Relaxed point defects in LaIr2B2 (Fddd)

Each is one defect in a periodic cell, named by the atoms that it adds and removes. Nearby atoms may have rearranged, and its site needn't be the most stable one. Unless it was free, the lattice is the bulk crystal's, which may come from another functional.

One interstitial H atom (B16HIr16La8), relaxed in r2SCAN with the lattice free:
41
Lattice="6.0855 -4.7262 -5.3459 6.0877 4.7319 -5.3484 6.0897 4.729 5.3482" pbc="T T T"
Ir 9.906 1.225 -7.984
La 8.417 -1.158 -6.697
B 11.416 0.502 -6.68
B 8.387 1.919 -6.692
B 14.412 1.908 -6.687
La 11.376 3.501 -6.567
Ir 6.867 1.201 -5.418
Ir 12.924 1.21 -5.376
Ir 8.368 3.587 -5.293
Ir 14.451 3.59 -5.298
B 6.9 -0.506 -4.074
La 6.837 -3.522 -4.022
B 6.873 2.862 -3.988
B 12.971 2.889 -3.986
B 9.88 4.284 -3.999
B 15.988 4.278 -4.027
La 9.8 1.218 -3.913
H 5.351 0.357 -2.776
Ir 11.418 3.577 -2.755
Ir 8.35 -1.176 -2.722
Ir 5.322 3.587 -2.726
Ir 6.806 1.181 -2.603
Ir 12.958 1.217 -2.61
Ir 9.878 5.931 -2.584
B 8.373 0.542 -1.362
La 8.314 3.561 -1.363
B 2.31 0.526 -1.34
B 11.431 1.893 -1.35
B 5.308 1.963 -1.291
B 11.419 5.243 -1.339
Ir 9.901 1.213 -0.079
Ir 3.8 1.23 -0.021
Ir 11.438 3.553 0.013
Ir 5.324 3.601 0.095
La 6.862 1.204 1.34
B 9.92 2.887 1.317
La 9.884 5.962 1.263
B 3.805 2.887 1.37
B 6.849 4.263 1.368
Ir 8.399 3.584 2.612
La 5.343 3.578 3.997
